Relaxed structures from a DFT study of interstitial C at the metastable form of the coincidence interface of C54 TiSi2(001) with N-terminated TiN(111)

They can include metastable forms and reference structures, such as a clean host or a free molecule. Learned potentials proposed many of the starting structures, and made any amorphous part.

A slab (CN76Si80Ti97, net moment 0.7 μB), relaxed in r2SCAN with the first 59 atoms held:
254
Lattice="11.873 4.1324 0 2.3153 12.3972 0 0 0 33.23" pbc="T T F"
Ti 6.681 12.847 12.448
Ti 1.513 0.639 12.522
Ti 5.979 2.877 12.541
Ti 7.616 5.262 12.514
Ti 4.733 5.464 12.549
Ti 12.098 7.407 12.549
Ti 9.21 7.651 12.517
Ti 6.356 7.856 12.505
Ti 3.435 8.077 12.505
Ti 7.928 10.238 12.548
Ti 5.11 10.427 12.481
Ti 3.102 3.053 12.57
Ti 10.534 5.026 12.566
Ti 1.791 5.681 12.616
Ti 10.799 10.035 12.579
Ti 2.23 10.663 12.608
Ti 12.423 12.433 12.615
Ti 9.538 12.677 12.582
Ti 11.206 15.053 12.567
N 4.486 2.087 13.59
N 1.609 2.26 13.645
N 10.602 6.675 13.614
N 7.726 6.929 13.596
N 1.984 7.333 13.628
N 6.113 4.529 13.705
N 6.452 9.472 13.668
N 5.291 12.108 13.702
N 9.004 4.4 13.827
N 9.258 9.31 13.815
N 3.703 9.65 13.781
N 10.833 11.763 13.75
N 7.948 11.984 13.769
N 2.391 12.278 13.806
N 9.711 14.342 13.759
N 12.093 9.033 13.856
N 12.606 14.183 13.867
N 3.217 4.712 14.22
N 4.814 7.095 14.188
Si 4.128 8.533 15.147
Ti 4.155 11.219 15.131
Si 6.618 12.36 15.052
Ti 9.077 11.016 15.167
Si 8.97 5.514 15.3
Ti 6.744 7.011 15.324
Ti 11.276 15.274 15.314
Si 1.839 1.852 15.378
Ti 4.311 2.91 15.352
Si 6.627 4.293 15.409
Si 4.253 5.746 15.351
Ti 11.431 7.12 15.373
Si 9.136 8.355 15.383
Si 6.536 9.832 15.397
Si 11.361 12.067 15.446
Si 13.204 13.62 15.448
Si 9.004 14.188 15.393
Si 11.645 4.557 15.455
Ti 1.834 7.019 15.526
Si 11.561 9.672 15.485
Si 1.997 4.238 15.583
N 4.492 2.131 6.512
N 1.606 2.35 6.52
N 8.991 4.295 6.523
N 6.107 4.516 6.523
N 3.222 4.738 6.53
N 10.604 6.695 6.522
N 7.722 6.906 6.512
N 4.834 7.121 6.518
N 1.954 7.342 6.543
N 12.217 9.093 6.538
N 9.342 9.304 6.518
N 6.456 9.517 6.503
N 3.566 9.732 6.517
N 10.96 11.694 6.539
N 8.079 11.915 6.509
N 5.188 12.133 6.5
N 2.307 12.348 6.519
N 12.568 14.083 6.536
N 9.697 14.304 6.526
Ti 2.987 1.401 7.331
Ti 11.981 5.747 7.349
Ti 9.1 5.964 7.343
Ti 6.218 6.186 7.341
Ti 7.836 8.576 7.332
Ti 4.951 8.792 7.333
Ti 9.45 10.969 7.347
Ti 6.569 11.188 7.317
Ti 3.688 11.401 7.332
Ti 8.185 13.583 7.337
Ti 7.484 3.575 7.351
Ti 4.6 3.795 7.351
Ti 1.721 4.011 7.361
Ti 3.334 6.402 7.363
Ti 10.717 8.356 7.354
Ti 2.071 9.008 7.37
Ti 12.329 10.752 7.383
Ti 11.067 13.358 7.368
Ti 12.682 15.75 7.355
N 1.493 0.676 8.874
N 5.998 2.849 8.876
N 3.106 3.077 8.881
N 10.494 5.024 8.886
N 7.62 5.236 8.879
N 4.721 5.457 8.894
N 1.838 5.677 8.906
N 12.101 7.426 8.885
N 9.222 7.636 8.881
N 6.335 7.842 8.867
N 3.453 8.063 8.886
N 10.834 10.031 8.911
N 7.962 10.245 8.867
N 5.07 10.464 8.858
N 2.19 10.673 8.89
N 12.447 12.419 8.912
N 9.579 12.639 8.891
N 6.693 12.862 8.865
N 11.199 15.027 8.9
Ti 4.495 2.157 10.02
Ti 1.605 2.348 10.042
Ti 9 4.295 10.035
Ti 10.61 6.686 10.037
Ti 7.711 6.892 10.023
Ti 4.83 7.116 10.024
Ti 9.339 9.3 10.03
Ti 6.451 9.513 10.016
Ti 3.571 9.724 10.036
Ti 8.079 11.912 10.008
Ti 5.183 12.124 9.986
Ti 9.697 14.315 10.037
Ti 6.108 4.52 10.07
Ti 3.227 4.74 10.069
Ti 1.956 7.326 10.096
Ti 12.222 9.089 10.064
Ti 10.96 11.697 10.091
Ti 2.312 12.333 10.06
Ti 12.584 14.076 10.069
N 6.578 11.177 11.228
N 2.993 1.411 11.26
N 7.504 3.575 11.299
N 4.599 3.806 11.309
N 1.727 4.014 11.32
N 12.001 5.738 11.29
N 9.12 5.966 11.294
N 6.207 6.177 11.291
N 3.331 6.391 11.328
N 10.719 8.375 11.299
N 7.827 8.576 11.267
N 4.96 8.772 11.256
N 2.069 9.005 11.328
N 9.433 10.984 11.322
N 3.706 11.385 11.295
N 11.064 13.375 11.332
N 8.192 13.594 11.264
N 12.706 15.745 11.328
N 12.323 10.753 11.353
Ti 10.212 4.953 17.448
Ti 3.023 9.059 17.383
Ti 7.814 9.08 17.43
Si 7.786 11.827 17.414
Ti 10.165 13.201 17.442
Ti 5.475 13.251 17.38
Ti 5.462 4.99 17.494
Si 7.911 6.375 17.545
Si 5.424 7.714 17.494
Si 10.206 10.44 17.539
Si 5.45 10.576 17.474
Si 3.003 11.776 17.456
Si 12.566 14.668 17.523
Si 5.506 2.248 17.593
Si 0.787 2.273 17.605
Si 7.785 3.54 17.552
Si 3.119 3.589 17.603
Si 3.147 6.329 17.571
Si 10.187 7.671 17.566
Ti 12.63 9.09 17.646
Si 12.51 11.764 17.698
Ti 0.73 0.789 19.622
Si 10.154 3.588 19.621
Si 10.264 6.329 19.616
Si 3.042 7.727 19.633
Si 7.787 7.718 19.619
Ti 5.449 9.117 19.607
Si 3.117 10.467 19.578
Si 7.838 10.505 19.567
Si 5.39 11.85 19.598
Si 10.156 11.821 19.645
Si 3.138 2.191 19.653
Si 0.711 3.534 19.722
Si 5.444 3.563 19.696
Ti 3.108 4.97 19.72
Ti 7.831 4.965 19.671
Si 5.502 6.384 19.654
Ti 10.221 9.074 19.686
Ti 7.799 13.206 19.667
Ti 12.556 13.244 19.688
Si 10.205 14.603 19.671
Si 12.611 10.477 19.761
Ti 9.03 6.996 21.69
Si 4.199 9.778 21.725
Si 8.938 9.817 21.712
Ti 6.611 11.147 21.748
Ti 13.734 15.277 21.685
Si 4.257 1.501 21.833
Ti 1.922 2.876 21.828
Ti 6.689 2.922 21.846
Si 9.09 4.279 21.766
Si 6.589 5.647 21.836
Si 11.398 5.635 21.761
Si 1.872 5.653 21.849
Ti 4.233 7.022 21.78
Si 1.903 8.394 21.835
Si 11.452 8.418 21.841
Si 6.67 8.453 21.776
Ti 11.361 11.147 21.846
Si 4.256 12.551 21.766
Si 9.037 12.551 21.832
Si 11.312 13.842 21.846
Si 4.309 4.262 21.876
Si 9.232 8.394 23.614
Si 11.358 4.251 23.756
Si 4.395 8.441 23.837
Si 13.605 14.024 23.828
Si 1.729 4.339 23.907
Si 9.015 5.63 23.899
Si 4.381 5.675 23.889
Ti 4.201 11.168 23.909
Si 6.61 12.499 23.891
Ti 11.305 15.287 23.936
Si 1.847 1.408 23.973
Ti 1.947 7.022 24.036
Ti 11.43 6.975 24.002
Ti 6.725 7.182 23.984
Ti 8.962 11.073 23.986
Si 11.585 12.411 24.045
Si 8.69 13.831 23.952
Ti 4.188 2.923 24.092
Si 6.833 4.518 24.08
Si 11.435 9.724 24.078
Si 6.51 9.88 24.063
C 8.012 9.075 24.808
Si 3.104 9.29 25.73
Si 10.025 12.927 25.682
Si 2.924 5.047 25.862
Ti 0.267 0.726 25.979
Si 1.782 2.855 25.979
Ti 6.804 2.906 26.026
Si 9.861 6.282 25.994
Si 9.499 8.814 25.994
Ti 12.422 13.932 26.035
Ti 5.475 5.268 26.091
Si 5.188 7.941 26.124
Ti 5.566 13.154 26.06
Si 5.223 10.5 26.194
Si 9.261 3.922 26.449
Si 4.291 3.078 26.725

A slab (N76Si80Ti97, net moment 1.6 μB), relaxed in r2SCAN with the first 59 atoms held:
253
Lattice="11.873 4.1324 0 2.3153 12.3972 0 0 0 33.23" pbc="T T F"
Ti 6.681 12.847 12.448
Ti 1.513 0.639 12.522
Ti 5.979 2.877 12.541
Ti 7.616 5.262 12.514
Ti 4.733 5.464 12.549
Ti 12.098 7.407 12.549
Ti 9.21 7.651 12.517
Ti 6.356 7.856 12.505
Ti 3.435 8.077 12.505
Ti 7.928 10.238 12.548
Ti 5.11 10.427 12.481
Ti 3.102 3.053 12.57
Ti 10.534 5.026 12.566
Ti 1.791 5.681 12.616
Ti 10.799 10.035 12.579
Ti 2.23 10.663 12.608
Ti 12.423 12.433 12.615
Ti 9.538 12.677 12.582
Ti 11.206 15.053 12.567
N 4.486 2.087 13.59
N 1.609 2.26 13.645
N 10.602 6.675 13.614
N 7.726 6.929 13.596
N 1.984 7.333 13.628
N 6.113 4.529 13.705
N 6.452 9.472 13.668
N 5.291 12.108 13.702
N 9.004 4.4 13.827
N 9.258 9.31 13.815
N 3.703 9.65 13.781
N 10.833 11.763 13.75
N 7.948 11.984 13.769
N 2.391 12.278 13.806
N 9.711 14.342 13.759
N 12.093 9.033 13.856
N 12.606 14.183 13.867
N 3.217 4.712 14.22
N 4.814 7.095 14.188
Si 4.128 8.533 15.147
Ti 4.155 11.219 15.131
Si 6.618 12.36 15.052
Ti 9.077 11.016 15.167
Si 8.97 5.514 15.3
Ti 6.744 7.011 15.324
Ti 11.276 15.274 15.314
Si 1.839 1.852 15.378
Ti 4.311 2.91 15.352
Si 6.627 4.293 15.409
Si 4.253 5.746 15.351
Ti 11.431 7.12 15.373
Si 9.136 8.355 15.383
Si 6.536 9.832 15.397
Si 11.361 12.067 15.446
Si 13.204 13.62 15.448
Si 9.004 14.188 15.393
Si 11.645 4.557 15.455
Ti 1.834 7.019 15.526
Si 11.561 9.672 15.485
Si 1.997 4.238 15.583
N 4.492 2.131 6.512
N 1.606 2.35 6.519
N 8.991 4.295 6.523
N 6.107 4.515 6.523
N 3.222 4.738 6.53
N 10.604 6.694 6.522
N 7.722 6.906 6.512
N 4.834 7.121 6.518
N 1.953 7.342 6.543
N 12.217 9.093 6.538
N 9.342 9.304 6.518
N 6.456 9.516 6.503
N 3.566 9.731 6.517
N 10.96 11.694 6.539
N 8.079 11.915 6.509
N 5.188 12.133 6.5
N 2.307 12.348 6.519
N 12.568 14.083 6.536
N 9.697 14.304 6.526
Ti 2.987 1.401 7.331
Ti 11.981 5.747 7.349
Ti 9.1 5.964 7.343
Ti 6.218 6.186 7.342
Ti 7.836 8.576 7.332
Ti 4.951 8.792 7.333
Ti 9.45 10.969 7.347
Ti 6.569 11.188 7.318
Ti 3.688 11.401 7.332
Ti 8.185 13.583 7.337
Ti 7.484 3.575 7.351
Ti 4.6 3.794 7.351
Ti 1.721 4.011 7.361
Ti 3.334 6.402 7.363
Ti 10.717 8.356 7.354
Ti 2.071 9.008 7.37
Ti 12.329 10.751 7.383
Ti 11.067 13.358 7.368
Ti 12.682 15.75 7.355
N 1.493 0.676 8.874
N 5.998 2.849 8.875
N 3.105 3.077 8.881
N 10.494 5.024 8.886
N 7.62 5.236 8.879
N 4.72 5.457 8.894
N 1.838 5.677 8.906
N 12.101 7.426 8.885
N 9.222 7.636 8.881
N 6.335 7.842 8.867
N 3.452 8.063 8.886
N 10.834 10.031 8.91
N 7.962 10.245 8.867
N 5.07 10.464 8.858
N 2.19 10.673 8.89
N 12.447 12.419 8.912
N 9.58 12.639 8.891
N 6.693 12.862 8.865
N 11.2 15.027 8.9
Ti 4.495 2.157 10.019
Ti 1.605 2.348 10.042
Ti 9 4.295 10.035
Ti 10.609 6.686 10.038
Ti 7.711 6.892 10.024
Ti 4.83 7.116 10.024
Ti 9.339 9.3 10.03
Ti 6.451 9.513 10.016
Ti 3.571 9.724 10.036
Ti 8.079 11.912 10.008
Ti 5.183 12.124 9.986
Ti 9.697 14.315 10.037
Ti 6.108 4.52 10.07
Ti 3.228 4.74 10.069
Ti 1.956 7.326 10.095
Ti 12.222 9.088 10.064
Ti 10.96 11.697 10.091
Ti 2.311 12.333 10.06
Ti 12.584 14.077 10.069
N 6.578 11.177 11.228
N 2.993 1.411 11.26
N 7.504 3.575 11.299
N 4.599 3.806 11.309
N 1.728 4.014 11.32
N 12.001 5.738 11.29
N 9.12 5.966 11.294
N 6.207 6.177 11.291
N 3.331 6.391 11.328
N 10.719 8.375 11.299
N 7.827 8.576 11.267
N 4.96 8.772 11.256
N 2.069 9.005 11.328
N 9.433 10.984 11.323
N 3.706 11.385 11.295
N 11.063 13.374 11.332
N 8.192 13.595 11.264
N 12.706 15.745 11.328
N 12.322 10.753 11.353
Ti 3.023 9.069 17.382
Ti 7.817 9.076 17.435
Si 7.784 11.809 17.424
Ti 10.164 13.193 17.441
Ti 5.476 13.252 17.376
Si 7.787 3.539 17.541
Ti 5.461 4.989 17.477
Ti 10.213 4.956 17.462
Si 7.913 6.374 17.546
Si 5.426 7.721 17.484
Si 10.209 10.431 17.544
Si 5.456 10.579 17.472
Si 3.004 11.786 17.466
Si 12.571 14.675 17.527
Si 5.507 2.239 17.579
Si 0.787 2.272 17.617
Si 3.119 3.589 17.593
Si 3.15 6.335 17.558
Si 10.184 7.664 17.59
Ti 12.629 9.092 17.649
Si 12.509 11.769 17.697
Ti 0.731 0.792 19.65
Si 3.132 2.192 19.64
Si 10.163 3.585 19.648
Si 5.518 6.374 19.613
Si 3.026 7.741 19.616
Si 7.83 7.699 19.631
Ti 5.445 9.119 19.598
Si 3.11 10.478 19.589
Si 7.871 10.493 19.588
Si 5.39 11.854 19.591
Si 10.22 14.598 19.648
Si 0.69 3.545 19.738
Si 5.445 3.569 19.653
Ti 7.847 4.949 19.661
Ti 3.108 4.977 19.695
Si 10.271 6.332 19.668
Ti 10.21 9.079 19.717
Si 10.149 11.81 19.66
Ti 7.809 13.203 19.654
Ti 12.55 13.255 19.692
Si 12.587 10.489 19.755
Ti 4.264 7.027 21.71
Si 6.664 8.408 21.715
Si 4.232 9.816 21.741
Ti 6.618 11.157 21.717
Ti 13.761 15.298 21.721
Si 4.267 1.536 21.791
Ti 1.944 2.882 21.812
Ti 6.685 2.902 21.777
Si 4.316 4.257 21.821
Si 9.075 4.271 21.794
Si 6.636 5.635 21.777
Si 11.413 5.604 21.818
Si 1.883 5.684 21.806
Ti 9.035 7.026 21.789
Si 1.905 8.429 21.82
Si 4.286 12.542 21.804
Si 9.043 12.554 21.83
Si 11.406 8.432 21.884
Si 8.964 9.774 21.852
Ti 11.352 11.147 21.87
Si 11.314 13.883 21.877
Si 4.307 8.408 23.729
Si 4.295 5.691 23.822
Si 6.61 12.505 23.828
Si 1.914 1.43 23.949
Si 11.404 4.219 23.913
Si 6.603 4.32 23.908
Si 1.805 4.388 23.85
Si 9.279 5.634 23.884
Ti 6.607 7.035 23.901
Si 8.859 8.434 23.895
Si 6.737 9.716 23.851
Si 8.699 13.895 23.934
Si 13.657 14.048 23.852
Ti 11.505 7.007 24.007
Ti 1.938 7.08 24.02
Ti 4.274 11.161 24.009
Si 11.524 12.421 24.014
Ti 4.216 2.97 24.071
Si 11.553 9.711 24.077
Ti 8.915 11.166 24.082
Ti 11.315 15.315 24.056
Si 3.153 8.998 25.671
Si 10.044 13.064 25.703
Si 8.066 5.098 25.808
Si 5.595 8.581 25.803
Si 10.118 8.899 25.782
Si 1.923 3.02 25.919
Si 2.936 5.25 25.85
Si 6.447 10.916 25.896
Ti 0.548 0.927 26.027
Ti 5.525 5.381 25.957
Ti 5.722 13.346 26.018
Ti 12.551 13.594 25.974
Ti 6.608 2.918 26.066
Si 10.182 6.476 26.143
Si 4.24 3.307 26.784

A slab (N76Si80Ti97, net moment 1.4 μB), relaxed in r2SCAN with the first 59 atoms held:
253
Lattice="11.873 4.1324 0 2.3153 12.3972 0 0 0 33.23" pbc="T T F"
Ti 6.681 12.847 12.448
Ti 1.513 0.639 12.522
Ti 5.979 2.877 12.541
Ti 7.616 5.262 12.514
Ti 4.733 5.464 12.549
Ti 12.098 7.407 12.549
Ti 9.21 7.651 12.517
Ti 6.356 7.856 12.505
Ti 3.435 8.077 12.505
Ti 7.928 10.238 12.548
Ti 5.11 10.427 12.481
Ti 3.102 3.053 12.57
Ti 10.534 5.026 12.566
Ti 1.791 5.681 12.616
Ti 10.799 10.035 12.579
Ti 2.23 10.663 12.608
Ti 12.423 12.433 12.615
Ti 9.538 12.677 12.582
Ti 11.206 15.053 12.567
N 4.486 2.087 13.59
N 1.609 2.26 13.645
N 10.602 6.675 13.614
N 7.726 6.929 13.596
N 1.984 7.333 13.628
N 6.113 4.529 13.705
N 6.452 9.472 13.668
N 5.291 12.108 13.702
N 9.004 4.4 13.827
N 9.258 9.31 13.815
N 3.703 9.65 13.781
N 10.833 11.763 13.75
N 7.948 11.984 13.769
N 2.391 12.278 13.806
N 9.711 14.342 13.759
N 12.093 9.033 13.856
N 12.606 14.183 13.867
N 3.217 4.712 14.22
N 4.814 7.095 14.188
Si 4.128 8.533 15.147
Ti 4.155 11.219 15.131
Si 6.618 12.36 15.052
Ti 9.077 11.016 15.167
Si 8.97 5.514 15.3
Ti 6.744 7.011 15.324
Ti 11.276 15.274 15.314
Si 1.839 1.852 15.378
Ti 4.311 2.91 15.352
Si 6.627 4.293 15.409
Si 4.253 5.746 15.351
Ti 11.431 7.12 15.373
Si 9.136 8.355 15.383
Si 6.536 9.832 15.397
Si 11.361 12.067 15.446
Si 13.204 13.62 15.448
Si 9.004 14.188 15.393
Si 11.645 4.557 15.455
Ti 1.834 7.019 15.526
Si 11.561 9.672 15.485
Si 1.997 4.238 15.583
N 4.492 2.131 6.512
N 1.606 2.35 6.52
N 8.991 4.295 6.523
N 6.107 4.516 6.523
N 3.222 4.738 6.53
N 10.604 6.695 6.522
N 7.722 6.907 6.512
N 4.834 7.121 6.518
N 1.954 7.342 6.543
N 12.217 9.093 6.538
N 9.342 9.304 6.518
N 6.456 9.517 6.503
N 3.566 9.732 6.517
N 10.96 11.694 6.539
N 8.079 11.915 6.509
N 5.188 12.133 6.5
N 2.307 12.348 6.519
N 12.568 14.083 6.536
N 9.697 14.304 6.526
Ti 2.987 1.401 7.331
Ti 11.981 5.747 7.349
Ti 9.1 5.964 7.343
Ti 6.218 6.186 7.342
Ti 7.836 8.576 7.332
Ti 4.951 8.792 7.333
Ti 9.45 10.969 7.347
Ti 6.569 11.188 7.317
Ti 3.688 11.401 7.332
Ti 8.185 13.583 7.337
Ti 7.484 3.576 7.351
Ti 4.6 3.794 7.351
Ti 1.721 4.011 7.361
Ti 3.334 6.402 7.363
Ti 10.717 8.356 7.354
Ti 2.071 9.008 7.37
Ti 12.33 10.752 7.383
Ti 11.067 13.358 7.368
Ti 12.682 15.75 7.355
N 1.493 0.676 8.874
N 5.998 2.849 8.875
N 3.106 3.077 8.881
N 10.494 5.024 8.886
N 7.62 5.236 8.879
N 4.721 5.457 8.894
N 1.838 5.677 8.906
N 12.101 7.426 8.886
N 9.222 7.636 8.881
N 6.335 7.842 8.867
N 3.453 8.063 8.886
N 10.834 10.031 8.91
N 7.962 10.245 8.867
N 5.07 10.464 8.858
N 2.19 10.673 8.89
N 12.447 12.419 8.912
N 9.579 12.639 8.891
N 6.693 12.863 8.865
N 11.199 15.027 8.9
Ti 4.495 2.157 10.019
Ti 1.605 2.348 10.043
Ti 9 4.295 10.035
Ti 10.61 6.686 10.037
Ti 7.711 6.892 10.023
Ti 4.83 7.115 10.023
Ti 9.339 9.3 10.03
Ti 6.451 9.513 10.016
Ti 3.571 9.724 10.036
Ti 8.079 11.912 10.008
Ti 5.182 12.124 9.986
Ti 9.697 14.315 10.037
Ti 6.108 4.52 10.07
Ti 3.227 4.74 10.069
Ti 1.956 7.326 10.096
Ti 12.222 9.089 10.064
Ti 10.96 11.698 10.091
Ti 2.311 12.333 10.06
Ti 12.584 14.076 10.069
N 6.578 11.177 11.229
N 2.993 1.411 11.26
N 7.504 3.575 11.299
N 4.599 3.806 11.309
N 1.727 4.014 11.32
N 12.001 5.738 11.29
N 9.12 5.966 11.294
N 6.206 6.178 11.291
N 3.331 6.391 11.327
N 10.719 8.375 11.299
N 7.827 8.576 11.267
N 4.96 8.772 11.256
N 2.069 9.005 11.328
N 9.433 10.984 11.322
N 3.706 11.385 11.295
N 11.064 13.375 11.332
N 8.192 13.594 11.264
N 12.706 15.745 11.328
N 12.322 10.753 11.353
Ti 3.024 9.06 17.382
Ti 7.815 9.076 17.433
Si 7.788 11.819 17.414
Ti 10.167 13.203 17.436
Ti 5.476 13.252 17.371
Si 7.787 3.541 17.55
Ti 5.463 4.987 17.495
Ti 10.213 4.958 17.458
Si 5.426 7.712 17.492
Si 10.205 10.436 17.532
Si 5.45 10.574 17.468
Si 3.004 11.78 17.457
Si 12.568 14.673 17.521
Si 5.506 2.248 17.585
Si 0.789 2.279 17.61
Si 3.119 3.59 17.601
Si 3.148 6.328 17.568
Si 7.91 6.378 17.554
Si 10.187 7.67 17.575
Ti 12.629 9.092 17.646
Si 12.51 11.764 17.693
Ti 0.723 0.796 19.624
Si 3.136 2.185 19.648
Si 10.156 3.593 19.63
Si 10.239 6.338 19.645
Si 3.044 7.727 19.627
Si 7.808 7.709 19.637
Ti 5.452 9.113 19.598
Si 3.118 10.463 19.577
Si 7.849 10.497 19.578
Si 10.155 11.82 19.627
Si 5.392 11.857 19.575
Ti 7.795 13.206 19.65
Si 0.7 3.548 19.732
Si 5.447 3.556 19.692
Ti 3.111 4.967 19.718
Ti 7.833 4.955 19.677
Si 5.515 6.379 19.652
Ti 10.212 9.085 19.69
Ti 12.556 13.247 19.681
Si 10.202 14.598 19.662
Si 12.613 10.482 19.754
Si 4.219 9.767 21.722
Ti 6.603 11.154 21.716
Si 4.274 12.544 21.738
Ti 13.75 15.284 21.678
Si 4.265 1.499 21.83
Ti 1.927 2.879 21.819
Ti 6.697 2.91 21.843
Si 9.09 4.286 21.777
Si 6.591 5.612 21.831
Si 1.876 5.651 21.838
Si 11.4 5.68 21.752
Ti 4.243 7.008 21.767
Ti 9.037 7.046 21.773
Si 1.909 8.397 21.82
Si 6.667 8.432 21.764
Si 8.957 9.794 21.772
Ti 11.355 11.164 21.827
Si 9.037 12.546 21.78
Si 11.33 13.863 21.836
Si 4.322 4.249 21.877
Si 11.4 8.455 21.86
Si 11.438 4.245 23.73
Si 4.414 8.395 23.822
Si 13.66 14.011 23.819
Si 1.74 4.317 23.898
Si 9.094 5.605 23.932
Si 4.373 5.665 23.899
Ti 6.693 7.037 23.941
Si 8.815 8.512 23.878
Ti 4.227 11.156 23.889
Si 6.593 12.444 23.89
Si 8.699 13.771 23.891
Ti 11.38 15.288 23.937
Si 1.789 1.367 23.979
Ti 1.98 7.039 24.026
Ti 11.333 7.091 23.978
Si 6.627 9.783 23.95
Si 11.573 9.79 23.995
Ti 8.999 11.137 23.953
Si 11.6 12.453 24.012
Ti 4.141 2.896 24.097
Si 6.884 4.474 24.113
Si 3.227 9.298 25.689
Si 10.064 9.309 25.716
Si 10.036 12.886 25.668
Si 2.909 5.069 25.823
Si 1.559 2.772 25.944
Ti 10.937 5.19 25.886
Si 9.173 7.058 25.892
Ti 6.611 2.775 25.974
Si 5.596 10.527 26.015
Ti 5.575 13.203 25.998
Ti 12.414 13.952 25.998
Ti 5.499 5.233 26.093
Si 5.39 7.974 26.055
Si 8.777 3.964 26.358
Si 4.175 3.12 26.733
